Relaxed structures: Fm-3m BaSe(100) on Pm-3m Ca3PN(100)

2 cells of BaSe(100) on 2 of Ca3PN(100), with [011] along [001]; the film is strained by +0.5% and +0.5% in the plane and +0.1% along its normal. The learned potential PET-MAD placed the film on the substrate, for up to three pairs of terminations. DFT then relaxed up to 6 Å on each side of the interface, with the rest of the substrate held and the rest of the film rigid, and the same atoms of each slab alone.

The interface (12 Ba, 30 Ca, 10 N, 10 P and 12 Se atoms), relaxed in r2SCAN+rVV10:
74
Lattice="0 4.6974 0 -9.3948 0 0 0 0 56" pbc="T T F"
Ca -3.041 4.697 6.831
N -2.438 2.343 6.925
Ca -0.342 2.348 7.294
P -9.216 0.001 9.101
Ca -6.713 2.347 9.116
Ca -3.012 2.346 9.121
P -4.734 4.694 9.404
Ca -0.01 2.345 11.209
N -7.024 2.346 11.379
N -2.355 2.347 11.425
Ca -7.08 4.695 11.406
Ca -2.278 4.695 11.386
Ca -4.696 2.343 11.69
P -4.697 0 13.761
P 0 0 13.761
Ca -7.046 2.349 13.761
Ca -2.349 2.349 13.761
Ca -7.046 0 16.11
Ca -2.349 0 16.11
N -7.046 2.349 16.11
Ca -4.697 2.349 16.11
N -2.349 2.349 16.11
Ca 0 2.349 16.11
P -4.697 0 18.458
P 0 0 18.458
Ca -7.046 2.349 18.458
Ca -2.349 2.349 18.458
Ca -7.046 0 20.807
Ca -2.349 0 20.807
N -7.046 2.349 20.807
Ca -4.697 2.349 20.807
N -2.349 2.349 20.807
Ca 0 2.349 20.807
P -4.697 0 23.156
P 0 0 23.156
Ca -7.046 2.349 23.156
Ca -2.349 2.349 23.156
Ca -0.005 2.351 25.258
Ca -6.995 0.001 25.525
Ca -2.41 0.001 25.507
N -7.069 2.35 25.518
N -2.334 2.349 25.55
Ca -4.72 2.351 25.725
P -0.041 4.697 27.531
P -4.609 0.011 27.799
Ca -7.593 2.346 27.828
Ca -2.028 2.345 27.788
Ca -5.01 2.37 29.764
Ca -7.935 4.697 30.087
N -7.158 2.353 30.169
Se -4.493 4.681 32.422
Ba -6.966 2.339 32.739
Ba -2.148 2.335 32.769
Se -9.301 4.687 32.773
Se -2.234 2.336 35.975
Ba -9.245 4.685 36.044
Ba -4.588 4.685 35.964
Se -6.904 2.336 36.084
Ba -6.917 2.336 39.317
Ba -2.22 2.336 39.317
Se -9.266 4.684 39.317
Se -4.568 4.684 39.317
Se -6.917 2.336 42.625
Se -2.22 2.336 42.625
Ba -9.266 4.684 42.625
Ba -4.568 4.684 42.625
Ba -6.914 2.341 45.939
Ba -2.216 2.341 45.939
Se -9.265 4.69 45.933
Se -4.568 4.69 45.933
Se -6.916 2.341 49.185
Se -2.218 2.341 49.185
Ba -9.264 4.688 49.162
Ba -4.566 4.688 49.162

The strained slab of Fm-3m BaSe(100) alone (12 Ba and 12 Se atoms), relaxed in r2SCAN+rVV10:
24
Lattice="0 4.6974 0 -9.3948 0 0 0 0 30.24" pbc="T T F"
Ba -6.937 2.33 6.927
Ba -2.24 2.334 6.925
Se -9.287 4.682 6.903
Se -4.588 4.684 6.904
Ba -9.287 4.682 10.15
Se -6.938 2.335 10.157
Se -2.241 2.336 10.159
Ba -4.589 4.681 10.152
Ba -6.94 2.329 13.469
Ba -2.243 2.329 13.469
Se -9.289 4.678 13.469
Se -4.591 4.678 13.469
Se -6.94 2.329 16.777
Se -2.243 2.329 16.777
Ba -9.289 4.678 16.777
Ba -4.591 4.678 16.777
Ba -6.937 2.335 20.091
Ba -2.239 2.335 20.091
Se -9.288 4.684 20.085
Se -4.59 4.684 20.085
Se -6.939 2.334 23.338
Se -2.241 2.334 23.338
Ba -9.287 4.681 23.314
Ba -4.589 4.681 23.314

The interface (12 Ba, 30 Ca, 10 N, 10 P and 12 Se atoms), relaxed in r2SCAN+rVV10:
74
Lattice="0 4.6974 0 -9.3948 0 0 0 0 56" pbc="T T F"
Ca -1.992 2.349 6.614
P -0.387 4.691 6.978
Ca -7.16 4.694 8.257
Ca -9.29 2.343 8.735
N -6.971 2.348 8.904
N -2.506 2.345 8.869
Ca -2.227 4.695 9.136
Ca -4.748 2.348 9.467
Ca -7.264 2.348 11.212
Ca -2.212 2.346 11.31
P -4.595 0.002 11.389
P -0.056 0.003 11.416
Ca -7.046 0 13.614
Ca -2.349 0 13.614
N -7.046 2.349 13.614
Ca -4.697 2.349 13.614
N -2.349 2.349 13.614
Ca 0 2.349 13.614
P -4.697 0 15.963
P 0 0 15.963
Ca -7.046 2.349 15.963
Ca -2.349 2.349 15.963
Ca -7.046 0 18.312
Ca -2.349 0 18.312
N -7.046 2.349 18.312
Ca -4.697 2.349 18.312
N -2.349 2.349 18.312
Ca 0 2.349 18.312
P -4.697 0 20.661
P 0 0 20.661
Ca -7.046 2.349 20.661
Ca -2.349 2.349 20.661
Ca -7.046 0 23.009
Ca -2.349 0 23.009
N -7.046 2.349 23.009
Ca -4.697 2.349 23.009
N -2.349 2.349 23.009
Ca 0 2.349 23.009
Ca -6.909 2.348 25.314
P -9.279 4.696 25.288
P -4.746 4.697 25.26
Ca -2.56 2.349 25.4
Ca -0.038 2.347 27.207
Ca -6.901 4.696 27.503
N -2.278 2.347 27.696
N -7.183 2.347 27.781
Ca -4.599 2.346 27.928
Ca -2.462 4.696 28.265
P -5.041 4.695 29.657
Ca -6.708 2.345 30.094
Ba -4.512 4.689 32.811
Se -7.052 2.34 32.949
Se -2.2 2.34 32.996
Ba -9.373 4.689 33.111
Se -4.638 4.688 36.227
Ba -6.947 2.339 36.257
Ba -2.309 2.339 36.259
Se -9.317 4.688 36.277
Se -6.977 2.339 39.558
Se -2.28 2.339 39.558
Ba -9.326 4.688 39.558
Ba -4.629 4.688 39.558
Ba -6.977 2.339 42.865
Ba -2.28 2.339 42.865
Se -9.326 4.688 42.865
Se -4.629 4.688 42.865
Se -6.976 2.345 46.174
Se -2.279 2.345 46.174
Ba -9.322 4.693 46.18
Ba -4.625 4.693 46.18
Ba -6.975 2.342 49.402
Ba -2.278 2.342 49.402
Se -9.325 4.693 49.426
Se -4.627 4.693 49.426
